Relaxed structures: Fm-3m Ni(100) on Fm-3m HgF2(100)

5 cells of Ni(100) on 2 of HgF2(100), with [031] along [001]; the film is strained by +1.0% and +1.0% in the plane and −1.1% along its normal. The learned potential PET-MAD placed the film on the substrate, for up to three pairs of terminations. DFT then relaxed up to 6 Å on each side of the interface, with the rest of the substrate held and the rest of the film rigid, and the same atoms of each slab alone.

The interface (F32Hg16Ni35), relaxed in r2SCAN+rVV10:
83
Lattice="3.9174 3.9174 0 -3.9174 3.9174 0 0 0 48" pbc="T T F"
F -1.977 4.427 7.456
F 1.94 4.427 7.456
Hg -1.966 2.237 8.583
Hg 1.951 2.237 8.583
F -0.007 1.932 10.006
F -0.007 5.849 10.006
F -1.965 3.822 10.054
F 1.953 3.822 10.054
Hg -0.002 3.913 11.407
Hg -0.002 7.831 11.407
F 0 1.959 12.789
F -1.959 3.917 12.789
F 1.959 3.917 12.789
F 0 5.876 12.789
Hg -1.959 1.959 14.174
Hg 1.959 1.959 14.174
F 0 1.959 15.559
F -1.959 3.917 15.559
F 1.959 3.917 15.559
F 0 5.876 15.559
Hg 0 0 16.944
Hg 0 3.917 16.944
F 0 1.959 18.329
F -1.959 3.917 18.329
F 1.959 3.917 18.329
F 0 5.876 18.329
Hg -1.959 1.959 19.714
Hg 1.959 1.959 19.714
F 0 1.959 21.099
F -1.959 3.917 21.099
F 1.959 3.917 21.099
F 0 5.876 21.099
Hg 0 0 22.484
Hg 0 3.917 22.484
F -0.001 1.96 23.872
F -1.958 3.921 23.868
F 1.958 3.919 23.871
F 0.002 5.875 23.874
Hg -1.956 1.962 25.251
Hg 1.96 1.962 25.254
F -0.004 1.934 26.639
F -1.985 3.931 26.64
F 1.992 3.915 26.642
F 0.012 5.911 26.641
Hg 0.004 3.923 27.962
Hg 0.004 0.005 28.079
F -1.955 1.963 28.757
F 1.962 1.963 28.756
Ni -0.726 1.586 30.196
Ni 2.338 3.191 30.196
Ni -2.331 4.651 30.196
Ni 0.733 6.255 30.196
Ni 0.003 3.921 30.428
Ni 0.003 0.003 31.932
Ni 0.79 2.334 31.954
Ni -1.584 3.134 31.954
Ni 1.59 4.707 31.954
Ni -0.783 5.508 31.954
Ni -0.781 1.565 33.669
Ni 2.359 3.136 33.669
Ni 0.003 3.921 33.659
Ni -2.352 4.705 33.669
Ni 0.788 6.276 33.669
Ni 0.003 0.003 35.377
Ni 0.787 2.354 35.377
Ni -1.564 3.137 35.377
Ni 1.57 4.704 35.377
Ni -0.78 5.488 35.377
Ni -0.78 1.57 37.092
Ni 2.354 3.137 37.092
Ni 0.003 3.921 37.092
Ni -2.347 4.704 37.092
Ni 0.787 6.271 37.092
Ni 0.003 0.003 38.807
Ni 0.787 2.354 38.807
Ni -1.564 3.137 38.807
Ni 1.57 4.704 38.807
Ni -0.78 5.488 38.807
Ni -0.78 1.57 40.523
Ni 2.354 3.137 40.523
Ni 0.003 3.921 40.523
Ni -2.347 4.704 40.523
Ni 0.787 6.271 40.523

The strained slab of Fm-3m Ni(100) alone (Ni35), relaxed in r2SCAN+rVV10:
35
Lattice="3.9174 3.9174 0 -3.9174 3.9174 0 0 0 24" pbc="T T F"
Ni -0.78 1.57 6.908
Ni 2.354 3.137 6.908
Ni 0.003 3.921 6.908
Ni -2.347 4.704 6.908
Ni 0.787 6.271 6.908
Ni 0.003 0.003 8.556
Ni 0.787 2.354 8.556
Ni -1.564 3.137 8.556
Ni 1.57 4.704 8.556
Ni -0.78 5.488 8.556
Ni -0.78 1.57 10.287
Ni 2.354 3.137 10.287
Ni 0.003 3.921 10.287
Ni -2.347 4.704 10.287
Ni 0.787 6.271 10.287
Ni 0.003 0.003 12
Ni 0.787 2.354 12
Ni -1.564 3.137 12
Ni 1.57 4.704 12
Ni -0.78 5.488 12
Ni -0.78 1.57 13.715
Ni 2.354 3.137 13.715
Ni 0.003 3.921 13.715
Ni -2.347 4.704 13.715
Ni 0.787 6.271 13.715
Ni 0.003 0.003 15.431
Ni 0.787 2.354 15.431
Ni -1.564 3.137 15.431
Ni 1.57 4.704 15.431
Ni -0.78 5.488 15.431
Ni -0.78 1.57 17.146
Ni 2.354 3.137 17.146
Ni 0.003 3.921 17.146
Ni -2.347 4.704 17.146
Ni 0.787 6.271 17.146
